Relaxed point defects in MnFe3Si4 (R3)

Each is one defect in a periodic cell, named by the atoms that it adds and removes. Nearby atoms may have rearranged, and its site needn't be the most stable one. Unless it was free, the lattice is the bulk crystal's, which may come from another functional.

One interstitial Be atom (BeFe24Mn8Si32, net moment 39.4 μB), relaxed in r2SCAN with the lattice free:
65
Lattice="-6.3353 3.625 5.2087 -6.3337 -3.6254 -5.2067 -12.6701 -7.296 5.2417" pbc="T T T"
Si -7.238 -2.377 -3.323
Mn -9.505 -1.805 -2.586
Mn -12.66 -7.24 -2.541
Si -9.924 -5.534 -2.345
Fe -7.964 -3.72 -1.475
Fe -5.617 -2.231 -1.476
Fe -11.882 -4.977 -1.429
Si -4.171 -0.57 -0.663
Si -10.526 -0.516 -0.687
Si -13.705 -5.973 -0.582
Si -10.141 -3.289 -0.649
Si -7.899 -1.618 -0.644
Si -15.849 -9.07 0.331
Si -12.68 -3.654 0.261
Si -6.332 -3.638 0.284
Fe -10.96 -1.92 1.141
Fe -4.865 -1.918 1.09
Fe -8.835 -0.356 1.128
Fe -18.068 -8.549 1.152
Fe -14.255 -7.424 1.182
Fe -11.986 -5.804 1.195
Fe -8.571 -3.163 1.15
Fe -14.89 -3.053 1.169
Fe -2.473 -0.461 1.279
Si -13.061 -1.444 1.575
Si -16.78 -4.203 1.842
Si -16.413 -6.905 1.888
Si -14.311 -5.261 1.909
Si -10.434 -4.199 1.904
Si -6.993 -1.418 1.935
Si -11.14 0.235 1.88
Si -4.823 0.209 1.931
Si -7.259 1.265 1.927
Mn -9.503 1.793 2.631
Mn -12.637 -3.671 2.663
Si -18.961 -7.322 2.927
Si -12.67 -7.275 2.886
Si -9.477 -1.849 2.918
Be -14.25 -2.132 3.077
Fe -11.961 -1.398 3.716
Fe -7.978 -0.04 3.745
Fe -21.312 -6.809 3.818
Fe -15.046 -6.807 3.799
Fe -17.431 -5.518 3.781
Fe -11.078 -5.48 3.769
Fe -8.729 -4.077 3.778
Fe -15.153 -4.014 3.765
Fe -5.591 1.407 3.758
Si -7.875 2.078 4.511
Si -13.322 -5.171 4.592
Si -19.608 -5.126 4.606
Si -17.468 -3.419 4.639
Si -11.026 -3.388 4.607
Si -10.137 0.317 4.571
Si -13.469 -2.602 4.892
Mn -15.736 -1.85 5.148
Mn -19.018 -7.288 5.234
Mn -12.652 -7.251 5.179
Mn -9.518 -1.798 5.204
Si -15.823 -5.468 5.53
Fe -18.079 -4.971 6.374
Fe -14.3 -3.833 6.498
Fe -11.967 -2.2 6.48
Si -16.478 -3.274 7.143
Si -14.252 -1.645 7.172
